Ta2Hf5 (C2/m)

Ta2Hf5 was built from Ta2Nb5 (C2/m; itself a constructed crystal) by replacing Nb by Hf.

Method
r2SCAN: meta-GGA DFT (VASP), gave the structure
PBEsol: plane-wave DFT (VASP), relaxed for itself
SevenNet-0: machine-learned potential, relaxed for itself
mBEEF: meta-GGA DFT (VASP), relaxed for itself

Computing times, on virtual CPUs of a shared Intel Xeon server
Method | k-points | One run
r2SCAN (VASP) | 9×9×7 | 3.3 min on 4 CPUs
PBEsol (VASP) | 9×9×7 | 2.5 min on 2 CPUs
mBEEF (VASP) | 9×9×7 | 2.9 min on 6 CPUs
SevenNet-0 | n/a | under 1 s on 1 CPU
One run is the wall time to compute the 7-atom cell from scratch, at fixed geometry with those k-points, plus any analysis of its bands, orbitals and charges, which differs between methods.

A machine-learned potential finds that this structure, once disturbed, distorts and gains at least 13 meV per atom. mBEEF is a meta-GGA that was fitted to molecules, solids and adsorption together. The density of states is a broadened average over interpolated bands, and can be 20% or more from the value at the Fermi level itself.

Structure
The crystal is monoclinic (C2/m). Its primitive cell in POSCAR format:
Ta2Hf5
1.0
5.2486 -2.4471 -0.0259
5.2486 2.4471 -0.0259
-0.6436 0 5.7203
Hf Ta
5 2
Direct
0 0 0
0.1481 0.1481 0.5615
0.8519 0.8519 0.4385
0.308 0.308 0.1093
0.692 0.692 0.8907
0.4398 0.4398 0.688
0.5602 0.5602 0.312

Properties
Method | Formation energy (eV/atom) | Volume per atom (Å³) | Bulk modulus (GPa) | Density of states at E_F (states/eV per atom)
r2SCAN | 0.126 | 20.98 | n/a | 1.09
PBEsol | 0.112 | 20.31 | n/a | 1.24
SevenNet-0 | 0.081 | 20.87 | 111 | n/a
mBEEF | 0.106 | 20.10 | n/a | 1.13

It has no band gap in r2SCAN, and the states at the Fermi level are mainly Hf d, Ta d and Hf p.

Stability
At 0 K, SevenNet-0 finds no imaginary vibration in a supercell of 56 atoms. In r2SCAN it is unstable against its elements.